Relaxed point defects in MgBeSi2P4 (I-4)

Each is one defect in a periodic cell, named by the atoms that it adds and removes. Nearby atoms may have rearranged, and its site needn't be the most stable one. Unless it was free, the lattice is the bulk crystal's, which may come from another functional.

Sb in place of one Si atom (Be6Mg6P24SbSi11, charge -1), loosely relaxed in r2SCAN:
48
Lattice="2.6844 -8.0531 -5.2085 2.6844 8.0531 -5.2085 8.0531 -2.6844 5.2085" pbc="T T T"
Be 5.278 -2.59 -7.811
Be 5.297 2.677 -7.746
P 4.108 -1.272 -6.604
P 9.48 -1.266 -6.623
P 6.562 1.238 -6.598
P 4.089 4.143 -6.593
P 6.25 -3.818 -6.421
Mg 2.689 -2.7 -5.184
Mg 8.028 -2.681 -5.172
Si 5.349 -0.031 -5.195
Si 5.243 -5.273 -5.145
P 6.781 4.296 -4.022
P 9.489 -4.196 -3.871
P 4.06 1.218 -3.867
P 6.591 -6.546 -3.83
P 6.612 -1.229 -3.776
P 11.983 -1.243 -3.816
P 9.476 1.214 -3.844
P 4.085 6.616 -3.822
P 4.008 -4.14 -3.675
Si 5.345 -8.035 -2.62
Be 8.062 -5.36 -2.626
Si 5.342 -2.664 -2.569
Si 10.737 -2.726 -2.614
Be 8.175 -0.119 -2.64
Be 2.665 0.042 -2.625
Sb 5.49 2.787 -2.37
P 9.28 -6.784 -1.403
P 6.841 -3.931 -1.415
P 9.317 -1.463 -1.431
P 3.886 -1.342 -1.42
P 1.438 1.442 -1.364
P 9.226 3.909 -1.424
P 7.096 1.038 -1.265
Mg 5.392 -5.392 -0.067
Si 8.054 -8.065 -0.02
Si 8.054 -2.664 -0.007
Si 2.672 -2.618 -0.044
Mg 10.705 0.006 -0.016
Si 8.102 2.567 0.001
Mg 10.691 5.351 -0.033
Mg 5.35 -0.025 0.072
P 9.299 -3.907 1.388
P 6.826 -1.442 1.433
P 9.372 1.464 1.448
Si 8.027 -5.364 2.583
Be 5.383 -2.635 2.581
Si 8.083 0.024 2.624

Sb in place of one Si atom (Be6Mg6P24SbSi11, atomic moments summing to 0.4 μB), relaxed in r2SCAN:
48
Lattice="2.6844 -8.0531 -5.2085 2.6844 8.0531 -5.2085 8.0531 -2.6844 5.2085" pbc="T T T"
Be 5.391 -2.672 -7.856
P 6.766 1.435 -6.999
P 4.116 -1.275 -6.704
P 9.492 -1.248 -6.668
P 6.591 -4.04 -6.586
P 4.138 4.071 -6.647
Si 5.39 -5.343 -5.216
Mg 8.076 -2.652 -5.215
Mg 13.402 -2.696 -5.196
Sb 5.485 0.16 -5.151
Mg 8.031 2.626 -5.231
Mg 2.683 2.716 -5.191
Si 5.367 5.319 -5.229
P 6.737 -6.577 -3.921
P 4.137 -4.076 -3.866
P 11.964 -1.214 -3.863
P 4.131 6.581 -3.87
P 9.474 -4.118 -3.828
P 9.448 1.196 -3.821
P 6.616 4.087 -3.833
P 6.743 -1.358 -3.615
P 3.91 1.326 -3.585
Si 5.447 -8.031 -2.775
Be 2.661 -5.303 -2.762
Be 8.078 -5.362 -2.617
Si 10.725 -2.655 -2.64
Si 10.718 2.659 -2.613
Be 8.048 5.349 -2.625
Si 5.39 -2.757 -2.534
Be 2.614 -0.043 -2.49
Be 8.098 -0.006 -2.532
Si 5.34 2.723 -2.546
P 9.285 -6.78 -1.406
P 3.921 -1.472 -1.384
P 9.32 -1.436 -1.35
P 6.837 1.45 -1.405
P 9.279 3.943 -1.413
P 6.854 -4.006 -1.335
P 1.419 1.442 -1.343
Mg 5.425 -0.036 -0.06
Si 8.027 -8.048 -0.043
Mg 10.738 -5.327 -0.024
Si 8.071 -2.702 0.027
Si 8.053 2.701 0.004
P 9.316 -3.932 1.427
P 6.802 -1.466 1.4
P 9.306 1.468 1.396
Si 8.053 0.004 2.611

Sb in place of one Si atom (Be12Mg12P48SbSi23, charge +1), relaxed in r2SCAN:
96
Lattice="-8.0531 -8.0531 -5.2085 8.0531 -8.0531 -5.2085 5.3687 -5.3687 10.417" pbc="T T T"
P -1.412 -14.644 -9.02
Be 0.004 -13.411 -7.822
P 1.21 -14.847 -6.614
P -1.207 -11.983 -6.606
P 4.16 -11.976 -6.629
Mg 2.741 -13.455 -5.286
Mg 2.675 -18.779 -5.203
Si -5.369 -10.729 -5.211
Si 0.007 -10.683 -5.249
Si 5.379 -10.737 -5.212
Mg -2.679 -8.052 -5.2
Mg 2.69 -8.035 -5.197
P 1.412 -11.854 -3.94
P 1.258 -17.314 -3.801
P 4.11 -14.868 -3.811
P -4.114 -11.963 -3.813
P 6.628 -11.976 -3.818
P -1.25 -9.515 -3.803
P 4.13 -9.49 -3.82
P -4.104 -6.593 -3.809
P 1.254 -6.594 -3.808
Be 2.74 -16.14 -2.614
Sb -0.006 -13.418 -2.603
Si 5.373 -13.417 -2.601
Be 8.06 -10.755 -2.625
Be -2.736 -10.692 -2.618
Be 2.73 -10.681 -2.59
Si -5.376 -8.041 -2.615
Si -0.002 -8.045 -2.598
Si 5.385 -8.046 -2.613
Be -2.675 -5.363 -2.611
Be 2.678 -5.371 -2.601
P 3.932 -17.538 -1.38
P 6.828 -14.67 -1.393
P 3.898 -12.167 -1.4
P -3.936 -9.293 -1.39
P 1.457 -9.309 -1.394
P 6.822 -9.345 -1.425
P -1.456 -6.789 -1.396
P 3.9 -6.811 -1.414
P 1.459 -3.938 -1.398
P 1.566 -14.828 -1.26
P -1.574 -12.009 -1.261
Mg 5.313 -5.321 -0.071
Mg 5.389 -16.103 0.001
Si 2.734 -13.422 0.047
Si 8.055 -13.408 -0.003
Mg 5.361 -10.739 -0.008
Si 2.684 -8.052 0.008
Si 8.056 -8.1 -0.044
Si -2.685 -8.049 -0.001
Mg 0.005 -5.367 -0.007
Mg 0.041 -10.682 0.073
P 6.641 -6.934 1.265
P 6.802 -17.557 1.401
P 3.988 -14.653 1.424
P -1.434 -14.633 1.411
P 9.32 -14.639 1.387
P 1.431 -12.209 1.409
P 6.8 -12.17 1.39
P -1.438 -9.264 1.421
P 3.928 -9.306 1.396
P 1.423 -6.817 1.401
P 1.424 -1.452 1.396
Si 2.695 -16.095 2.614
Si 8.063 -16.093 2.589
Be 0.003 -13.424 2.616
Be 5.392 -13.391 2.606
Be 10.718 -13.42 2.626
Si -2.676 -10.742 2.62
Si 2.68 -10.745 2.623
Si 8.054 -10.725 2.606
Be 5.325 -8.102 2.62
Be 0.001 -8.041 2.614
Si 2.685 -5.365 2.606
P 1.237 -14.841 3.816
P 6.621 -14.81 3.793
P -1.214 -11.996 3.815
P 4.144 -11.998 3.82
P 9.5 -11.983 3.819
P 1.229 -9.472 3.812
P 6.596 -9.476 3.818
P 4.152 -6.617 3.808
P 1.235 -4.102 3.809
Mg -2.676 -13.417 5.207
Si 0.007 -10.733 5.211
Si 5.361 -10.733 5.214
Si 10.739 -10.739 5.213
Mg 2.689 -8.046 5.203
Mg 8.011 -8.105 5.286
Si 5.314 -5.366 5.258
P 4.109 -9.496 6.605
P 9.498 -9.519 6.635
P 4.074 -4.124 6.641
Si 5.362 -8.048 7.824
P 3.914 -6.782 9.027
